Relaxed surfaces of SrAl2Si2 (P-3m1)

Miller indices refer to the conventional cell with roughly a = 4.2 Å, c = 7.4 Å. A slab's termination, or an adsorbate's site, needn't be the most stable one. Unless it was free, the lattice is the bulk crystal's, which may come from another functional.

A (01-11) slab (10 Al, 10 Si and 5 Sr atoms), relaxed in r2SCAN:
25
Lattice="4.1907 0 0 -2.0954 8.2798 0 0 0 30.3475" pbc="T T F"
Al 2.095 4.63 8.097
Si 0 5.866 8.408
Sr 2.095 8.213 8.596
Si 2.095 2.338 8.771
Al 0 3.482 9.671
Al 0 6.26 10.947
Si 2.095 7.463 11.693
Sr 2.095 1.579 11.903
Si 0 3.984 12.133
Al 2.095 5.168 12.885
Al 2.095 7.878 14.203
Si 2.095 0.781 14.969
Sr 0 3.182 15.174
Si 2.095 5.583 15.378
Al 0 6.765 16.144
Al 2.095 1.195 17.462
Si 0 2.38 18.214
Sr 2.095 4.784 18.444
Si 0 7.181 18.654
Al 0 0.103 19.4
Al 0 2.881 20.677
Si 2.095 4.025 21.576
Sr 0 6.43 21.752
Si 0 0.497 21.94
Al 2.095 1.733 22.25

A (01-12) slab (24 Al, 24 Si and 12 Sr atoms), relaxed in r2SCAN:
60
Lattice="8.3815 0 0 0 10.3957 0 0 0 30.9887" pbc="T T F"
Sr 0 10.036 7.799
Si 2.106 8.015 8.228
Si 6.276 8.015 8.228
Al 4.191 6.782 8.319
Al 0 6.726 8.367
Si 0 4.738 9.708
Si 4.191 4.802 9.668
Al 2.086 6.148 10.17
Al 6.296 6.148 10.17
Sr 2.133 2.486 10.356
Sr 6.249 2.486 10.356
Al 2.119 9.196 10.484
Al 6.262 9.196 10.484
Si 0 0.194 10.806
Si 4.191 0.172 10.82
Si 2.091 7.415 12.349
Si 6.291 7.415 12.349
Al 0 8.756 12.686
Al 4.191 8.781 12.688
Sr 0 5.063 12.903
Sr 4.191 5.08 12.885
Al 4.191 1.331 13.087
Al 0 1.375 13.086
Si 2.105 2.727 13.46
Si 6.277 2.727 13.46
Si 4.191 9.931 14.945
Si 0 9.955 14.906
Al 2.102 0.906 15.286
Al 6.279 0.906 15.286
Sr 2.098 7.602 15.494
Sr 6.284 7.602 15.494
Al 2.102 3.903 15.703
Al 6.279 3.903 15.703
Si 4.191 5.273 16.043
Si 0 5.25 16.082
Si 2.105 2.082 17.529
Si 6.277 2.082 17.529
Al 0 3.434 17.903
Al 4.191 3.478 17.902
Sr 0 10.142 18.085
Sr 4.191 10.124 18.103
Al 0 6.448 18.303
Al 4.191 6.424 18.3
Si 2.091 7.79 18.64
Si 6.291 7.79 18.64
Si 0 4.615 20.183
Si 4.191 4.636 20.169
Al 2.119 6.008 20.505
Al 6.262 6.008 20.505
Sr 2.133 2.323 20.633
Sr 6.249 2.323 20.633
Al 2.086 9.057 20.819
Al 6.296 9.057 20.819
Si 4.191 0.007 21.321
Si 0 0.071 21.281
Al 0 8.478 22.621
Al 4.191 8.423 22.67
Si 2.106 7.189 22.761
Si 6.276 7.189 22.761
Sr 0 5.169 23.19
